Relaxed point defects in In2SnTe (Cmcm)

Each is one defect in a periodic cell, named by the atoms that it adds and removes. Nearby atoms may have rearranged, and its site needn't be the most stable one. Unless it was free, the lattice is the bulk crystal's, which may come from another functional.

One Te vacancy (In24Sn12Te11), relaxed in r2SCAN+rVV10:
47
Lattice="8.8339 0 4.4055 2.2085 -11.918 0 4.4169 -23.836 -13.2166" pbc="T T T"
Sn 6.537 -28.511 -12.331
Sn 6.589 -31.549 -12.242
In 6.711 -25.411 -12.136
In 4.517 -22.785 -12.112
Sn 8.645 -28.32 -10.218
Te 8.858 -31.391 -9.977
In 8.939 -25.244 -9.92
In 6.699 -22.622 -9.947
Te 11.074 -28.498 -7.856
In 11.192 -25.334 -7.795
In 8.875 -22.773 -7.751
Sn 4.423 -19.647 -7.804
Sn 8.832 -19.616 -7.825
Te 4.453 -16.605 -7.772
In 6.711 -25.358 -7.747
In 4.46 -22.789 -7.741
Sn 13.246 -28.326 -5.79
In 11.059 -22.634 -5.561
Te 6.673 -19.528 -5.581
Te 11.08 -19.481 -5.571
Sn 6.653 -16.443 -5.607
In 13.324 -25.267 -5.539
In 8.924 -25.23 -5.511
In 6.704 -22.687 -5.516
Sn 8.841 -19.702 -3.395
Te 8.885 -16.642 -3.356
In 2.303 -10.963 -3.366
Sn 2.208 -7.799 -3.376
Te 4.428 -16.691 -3.329
In 4.507 -13.493 -3.256
In 8.942 -13.518 -3.331
In 6.703 -10.926 -3.283
Te 11.078 -19.589 -1.164
Te 4.46 -7.759 -1.172
Sn 6.661 -16.552 -1.058
Sn 11.079 -16.5 -1.134
In 6.826 -13.459 -1.054
In 11.156 -13.407 -1.101
In 4.411 -11.034 -1.138
In 8.905 -10.83 -1.1
Sn 6.618 -7.845 1.033
In 6.702 -11.01 1.067
Te 6.694 -4.813 1.085
In 9.174 -13.587 1.339
Te 8.865 -7.915 3.223
In 9.033 -10.905 3.283
In 9.036 -3.234 3.31
